Relaxed structures: Pb2SbI

In Pb2SbI, every I atom was replaced by Cl or Br. Each began in the structure of Pb2SbI, and the atoms and the lattice relaxed within its symmetry.

Pb2SbI (P3m1), unstable to distortion according to a learned potential, relaxed in PBE (VASP):
{"group": "P3m1", "cell": {"a": 4.663, "c": 8.963}, "sites": [["I", "1c", "2/3", "1/3", 0.0284], ["Pb", "1b", "1/3", "2/3", 0.2479], ["Pb", "1c", "2/3", "1/3", 0.6216], ["Sb", "1a", 0, 0, 0.4507]]}

Pb2SbI (P3m1), unstable to distortion according to a learned potential, relaxed in RPBE (GPAW):
{"group": "P3m1", "cell": {"a": 4.703, "c": 9.371}, "sites": [["I", "1c", "2/3", "1/3", 0.0392], ["Pb", "1b", "1/3", "2/3", 0.2489], ["Pb", "1c", "2/3", "1/3", 0.6118], ["Sb", "1a", 0, 0, 0.4487]]}

Pb2SbI (P3m1), unstable to distortion according to a learned potential, relaxed in r2SCAN (VASP):
{"group": "P3m1", "cell": {"a": 4.59, "c": 9.03}, "sites": [["I", "1c", "2/3", "1/3", 0.0298], ["Pb", "1b", "1/3", "2/3", 0.2474], ["Pb", "1c", "2/3", "1/3", 0.6219], ["Sb", "1a", 0, 0, 0.4495]]}

Pb2SbI (P3m1), unstable to distortion according to a learned potential, relaxed in PBEsol (CP2K):
{"group": "P3m1", "cell": {"a": 4.622, "c": 8.951}, "sites": [["I", "1c", "2/3", "1/3", 0.0271], ["Pb", "1b", "1/3", "2/3", 0.2462], ["Pb", "1c", "2/3", "1/3", 0.6255], ["Sb", "1a", 0, 0, 0.4498]]}

Pb2SbCl (P3m1), unstable to distortion according to a learned potential, relaxed in RPBE (GPAW):
{"group": "P3m1", "cell": {"a": 4.603, "c": 8.735}, "sites": [["Cl", "1c", "2/3", "1/3", 0.0503], ["Pb", "1b", "1/3", "2/3", 0.2256], ["Pb", "1c", "2/3", "1/3", 0.6271], ["Sb", "1a", 0, 0, 0.4455]]}

Pb2SbCl (P3m1), unstable to distortion according to a learned potential, relaxed in r2SCAN (VASP):
{"group": "P3m1", "cell": {"a": 4.503, "c": 8.377}, "sites": [["Cl", "1c", "2/3", "1/3", 0.0425], ["Pb", "1b", "1/3", "2/3", 0.2222], ["Pb", "1c", "2/3", "1/3", 0.6379], ["Sb", "1a", 0, 0, 0.446]]}

Pb2SbCl (P3m1), unstable to distortion according to a learned potential, relaxed in PBEsol (CP2K):
{"group": "P3m1", "cell": {"a": 4.558, "c": 8.229}, "sites": [["Cl", "1c", "2/3", "1/3", 0.0375], ["Pb", "1b", "1/3", "2/3", 0.2215], ["Pb", "1c", "2/3", "1/3", 0.643], ["Sb", "1a", 0, 0, 0.4466]]}

Pb2SbBr (P3m1), unstable to distortion according to a learned potential, relaxed in RPBE (GPAW):
{"group": "P3m1", "cell": {"a": 4.645, "c": 8.984}, "sites": [["Br", "1c", "2/3", "1/3", 0.0443], ["Pb", "1b", "1/3", "2/3", 0.2357], ["Pb", "1c", "2/3", "1/3", 0.6213], ["Sb", "1a", 0, 0, 0.4473]]}

Pb2SbBr (P3m1), unstable to distortion according to a learned potential, relaxed in r2SCAN (VASP):
{"group": "P3m1", "cell": {"a": 4.535, "c": 8.644}, "sites": [["Br", "1c", "2/3", "1/3", 0.036], ["Pb", "1b", "1/3", "2/3", 0.2332], ["Pb", "1c", "2/3", "1/3", 0.6316], ["Sb", "1a", 0, 0, 0.4478]]}

Pb2SbBr (P3m1), unstable to distortion according to a learned potential, relaxed in PBEsol (CP2K):
{"group": "P3m1", "cell": {"a": 4.583, "c": 8.525}, "sites": [["Br", "1c", "2/3", "1/3", 0.032], ["Pb", "1b", "1/3", "2/3", 0.2324], ["Pb", "1c", "2/3", "1/3", 0.6358], ["Sb", "1a", 0, 0, 0.4483]]}

Pb2SbBr (P3m1), held on the lattice of Pb2SbI, relaxed in PBE (VASP):
{"group": "P3m1", "cell": {"a": 4.663, "c": 8.959}, "sites": [["Br", "1c", "2/3", "1/3", 0.05], ["Pb", "1b", "1/3", "2/3", 0.2357], ["Pb", "1c", "2/3", "1/3", 0.6174], ["Sb", "1a", 0, 0, 0.4456]]}

Pb2SbBr (P3m1), held on the lattice of Pb2SbI, relaxed in RPBE (GPAW):
{"group": "P3m1", "cell": {"a": 4.704, "c": 9.363}, "sites": [["Br", "1c", "2/3", "1/3", 0.0609], ["Pb", "1b", "1/3", "2/3", 0.2384], ["Pb", "1c", "2/3", "1/3", 0.6063], ["Sb", "1a", 0, 0, 0.443]]}

Pb2SbBr (P3m1), held on the lattice of Pb2SbI, relaxed in r2SCAN (VASP):
{"group": "P3m1", "cell": {"a": 4.59, "c": 9.031}, "sites": [["Br", "1c", "2/3", "1/3", 0.0522], ["Pb", "1b", "1/3", "2/3", 0.2352], ["Pb", "1c", "2/3", "1/3", 0.6172], ["Sb", "1a", 0, 0, 0.444]]}

Pb2SbBr (P3m1), held on the lattice of Pb2SbI, relaxed in PBEsol (CP2K):
{"group": "P3m1", "cell": {"a": 4.622, "c": 8.95}, "sites": [["Br", "1c", "2/3", "1/3", 0.0468], ["Pb", "1b", "1/3", "2/3", 0.234], ["Pb", "1c", "2/3", "1/3", 0.6228], ["Sb", "1a", 0, 0, 0.4451]]}
